Relaxed surfaces of BiScO4 (I41md)

Miller indices refer to the conventional cell with roughly a = 6.9 Å, c = 6.5 Å. A slab's termination, or an adsorbate's site, needn't be the most stable one. Unless it was free, the lattice is the bulk crystal's, which may come from another functional.

A (112) slab (8 Bi, 32 O and 8 Sc atoms), relaxed in r2SCAN+rVV10 with the first 20 atoms held:
48
Lattice="5.8533 0 0 0 9.6839 0 0 0 25.7984" pbc="T T F"
Sc 1.494 4.842 10.965
Sc 4.421 7.263 10.965
Bi 1.561 0 11.063
Bi 4.487 2.421 11.063
O 0.3 3.373 11.821
O 3.227 8.732 11.821
O 3.223 3.923 11.875
O 0.296 8.181 11.875
O 1.652 0.952 12.891
O 4.578 1.469 12.891
O 1.703 5.76 12.907
O 4.63 6.344 12.907
Sc 3.342 0 13.686
Sc 0.416 2.421 13.686
Bi 3.409 4.842 13.784
Bi 0.482 7.263 13.784
O 5.075 3.89 14.542
O 2.148 8.215 14.542
O 2.144 3.339 14.596
O 5.071 8.765 14.596
O 3.611 0.636 7.473
O 0.684 1.785 7.473
Sc 5.34 0.468 8.287
Sc 2.413 1.953 8.287
Bi 5.712 4.477 8.323
Bi 2.786 7.628 8.323
O 4.41 3 9.049
O 1.483 9.105 9.049
O 1.667 3.883 9.091
O 4.594 8.222 9.091
O 5.624 5.619 10.102
O 2.697 6.486 10.102
O 5.683 0.916 10.295
O 2.756 1.505 10.295
O 3.457 5.766 15.622
O 0.53 6.339 15.622
O 3.511 0.889 15.729
O 0.584 1.532 15.729
Sc 5.173 4.844 16.434
Sc 2.247 7.261 16.434
Bi 2.455 2.512 16.474
Bi 5.381 9.593 16.474
O 4.021 3.431 17.347
O 1.094 8.674 17.347
O 0.781 3.635 17.566
O 3.708 8.469 17.566
O 0.914 4.955 17.867
O 3.84 7.15 17.867
